Relaxed point defects in AgHf3Cu2 (P4/nmm)

Each is one defect in a periodic cell, named by the atoms that it adds and removes. Nearby atoms may have rearranged, and its site needn't be the most stable one. Unless it was free, the lattice is the bulk crystal's, which may come from another functional.

One Cu vacancy (Ag18Cu35Hf54, net moment 22.7 μB), relaxed in r2SCAN:
107
Lattice="9.67 0 0 9.67 9.67 0 19.34 0 20.3914" pbc="T T T"
Ag 4.03 0.806 0.833
Ag 7.252 0.806 0.833
Ag 10.476 0.806 0.847
Ag 7.237 4.045 0.831
Ag 10.476 4.03 0.833
Ag 13.715 4.045 0.831
Ag 13.715 7.237 0.831
Ag 16.907 7.237 0.831
Ag 10.476 7.252 0.833
Hf 5.641 2.415 2.637
Hf 8.867 5.641 2.637
Hf 12.085 5.641 2.637
Hf 15.311 8.867 2.637
Hf 8.858 2.424 2.651
Hf 12.094 2.424 2.651
Hf 15.311 5.641 2.707
Hf 12.094 8.858 2.651
Hf 18.528 8.858 2.651
Cu 10.476 0.806 4.224
Cu 7.261 0.806 4.308
Cu 13.69 0.806 4.308
Cu 10.476 4.02 4.308
Cu 13.652 3.982 4.284
Cu 16.969 3.982 4.284
Cu 13.652 7.299 4.284
Cu 16.969 7.299 4.284
Cu 20.146 7.261 4.308
Hf 15.311 2.443 5.831
Hf 12.113 5.641 5.831
Hf 18.508 5.641 5.831
Hf 15.311 8.838 5.831
Hf 8.908 2.374 5.903
Hf 12.044 2.374 5.903
Hf 15.311 5.641 5.855
Hf 18.578 8.908 5.903
Hf 21.714 8.908 5.903
Cu 13.811 0.806 7.427
Cu 16.811 0.806 7.427
Cu 13.681 4.011 7.449
Cu 16.941 4.011 7.449
Cu 20.146 4.141 7.427
Cu 20.146 7.141 7.427
Cu 16.941 7.271 7.449
Cu 23.351 7.271 7.449
Hf 12.063 2.393 9.118
Hf 18.559 2.393 9.118
Hf 15.311 5.641 9.147
Hf 18.559 8.889 9.118
Hf 21.733 8.889 9.118
Hf 15.311 2.422 9.154
Hf 18.53 5.641 9.154
Hf 21.762 5.641 9.154
Hf 24.981 8.86 9.154
Hf 13.683 0.806 11.222
Hf 16.938 0.806 11.222
Hf 16.931 4.02 11.223
Hf 20.146 4.013 11.222
Hf 23.36 4.02 11.223
Hf 20.146 7.268 11.222
Hf 23.36 7.261 11.223
Hf 26.601 7.261 11.223
Hf 20.146 0.806 11.254
Cu 15.311 2.423 12.902
Cu 18.529 5.641 12.902
Cu 21.763 5.641 12.902
Cu 24.981 5.641 12.883
Cu 24.981 8.859 12.902
Cu 18.52 2.432 12.971
Cu 21.772 2.432 12.971
Cu 21.772 8.85 12.971
Cu 28.19 8.85 12.971
Hf 16.906 0.806 14.528
Hf 20.146 0.806 14.528
Hf 23.386 0.806 14.528
Hf 20.146 4.046 14.528
Hf 23.383 4.043 14.541
Hf 26.579 4.043 14.541
Hf 23.383 7.239 14.541
Hf 26.579 7.239 14.541
Hf 29.816 7.236 14.528
Cu 18.541 2.411 16.08
Cu 21.751 2.411 16.08
Cu 24.981 2.411 16.149
Cu 21.751 5.641 16.149
Cu 28.211 5.641 16.149
Cu 24.981 8.871 16.149
Cu 28.211 8.871 16.08
Cu 31.421 8.871 16.08
Cu 24.981 5.641 16.193
Hf 23.352 0.806 17.746
Hf 26.61 0.806 17.746
Hf 29.816 4.012 17.746
Hf 29.816 7.27 17.746
Hf 20.146 0.806 17.762
Hf 23.354 4.014 17.751
Hf 26.608 4.014 17.751
Hf 26.608 7.268 17.751
Hf 33.024 7.268 17.751
Ag 24.981 5.641 19.532
Ag 21.759 2.419 19.583
Ag 24.981 2.412 19.558
Ag 28.202 2.419 19.583
Ag 28.21 5.641 19.558
Ag 31.422 5.641 19.558
Ag 28.202 8.862 19.583
Ag 31.429 8.862 19.583
Ag 34.651 8.87 19.558
